Relaxed surfaces of Tb2W2C3 (C2/m)

Miller indices refer to the conventional cell with roughly a = 11.9 Å, b = 3.3 Å, c = 5.7 Å, beta = 112.8°. A slab's termination, or an adsorbate's site, needn't be the most stable one. Unless it was free, the lattice is the bulk crystal's, which may come from another functional.

A (31-1) slab with H added as an adsorbate (9 C, 1 H, 6 Tb and 6 W atoms), relaxed in RPBE with the first 13 atoms held:
22
Lattice="6.6874 0 0 2.1179 6.3499 0 0 0 21.1356" pbc="T T F"
Tb 4.557 1.36 6.823
W 0.969 1.85 6.772
C 2.541 3.164 6.804
Tb 4.332 4.891 6.837
C 2.176 6.346 6.754
C 6.219 3.218 6.856
W 7.808 4.638 7.262
W 6.008 3.2 9.035
Tb 0.553 0.09 9.328
C 5.005 1.447 9.318
Tb 2.768 2.805 9.308
C 4.461 4.631 9.296
C 7.666 4.613 9.34
W 6.123 6.04 9.607
W 4.321 4.633 11.377
Tb 5.471 1.5 11.842
C 3.324 2.899 11.848
Tb 7.796 4.291 11.817
C 2.881 6.013 11.788
C 5.905 6.034 11.791
W 2.29 1.097 11.895
H 0.915 2.126 12.806

A (31-1) slab with N added as an adsorbate (9 C, 1 N, 6 Tb and 6 W atoms), relaxed in RPBE with the first 13 atoms held:
22
Lattice="6.6874 0 0 2.1179 6.3499 0 0 0 21.1356" pbc="T T F"
Tb 4.557 1.36 6.823
W 0.969 1.85 6.772
C 2.541 3.164 6.804
Tb 4.332 4.891 6.837
C 2.176 6.346 6.754
C 6.219 3.218 6.856
W 7.808 4.638 7.262
W 6.008 3.2 9.035
Tb 0.553 0.09 9.328
C 5.005 1.447 9.318
Tb 2.768 2.805 9.308
C 4.461 4.631 9.296
C 7.666 4.613 9.34
W 6.169 6.016 9.626
W 4.326 4.655 11.375
C 2.914 5.984 11.72
C 5.918 6.031 11.715
C 3.348 2.916 11.8
Tb 5.46 1.552 11.892
Tb 7.816 4.278 11.92
W 2.098 1.239 12.116
N 0.782 2.218 12.938

A (31-1) slab with N added as an adsorbate (9 C, 1 N, 6 Tb and 6 W atoms), relaxed in RPBE with the first 13 atoms held:
22
Lattice="6.6874 0 0 2.1179 6.3499 0 0 0 21.1356" pbc="T T F"
Tb 4.557 1.36 6.823
W 0.969 1.85 6.772
C 2.541 3.164 6.804
Tb 4.332 4.891 6.837
C 2.176 6.346 6.754
C 6.219 3.218 6.856
W 7.808 4.638 7.262
W 6.008 3.2 9.035
Tb 0.553 0.09 9.328
C 5.005 1.447 9.318
Tb 2.768 2.805 9.308
C 4.461 4.631 9.296
C 7.666 4.613 9.34
W 6.092 6.041 9.581
W 4.385 4.52 11.514
C 5.955 6.181 11.664
W 2.344 1.033 11.83
C 3.057 2.925 11.791
Tb 7.754 4.378 11.844
Tb 5.499 1.549 11.925
C 2.9 6.105 11.949
N 5.684 3.661 12.575

A (31-1) slab (9 C, 6 Tb and 6 W atoms), relaxed in RPBE with the first 13 atoms held:
21
Lattice="6.6874 0 0 2.1179 6.3499 0 0 0 21.1356" pbc="T T F"
Tb 4.557 1.36 6.823
W 0.969 1.85 6.772
C 2.541 3.164 6.804
Tb 4.332 4.891 6.837
C 2.176 6.346 6.754
C 6.219 3.218 6.856
W 7.808 4.638 7.262
W 6.008 3.2 9.035
Tb 0.553 0.09 9.328
C 5.005 1.447 9.318
Tb 2.768 2.805 9.308
C 4.461 4.631 9.296
C 7.666 4.613 9.34
W 6.118 6.045 9.597
W 4.318 4.608 11.373
Tb 5.449 1.535 11.813
Tb 7.797 4.355 11.796
C 5.907 6.027 11.777
C 2.898 6.082 11.831
W 2.352 1.046 11.86
C 3.265 2.9 11.883
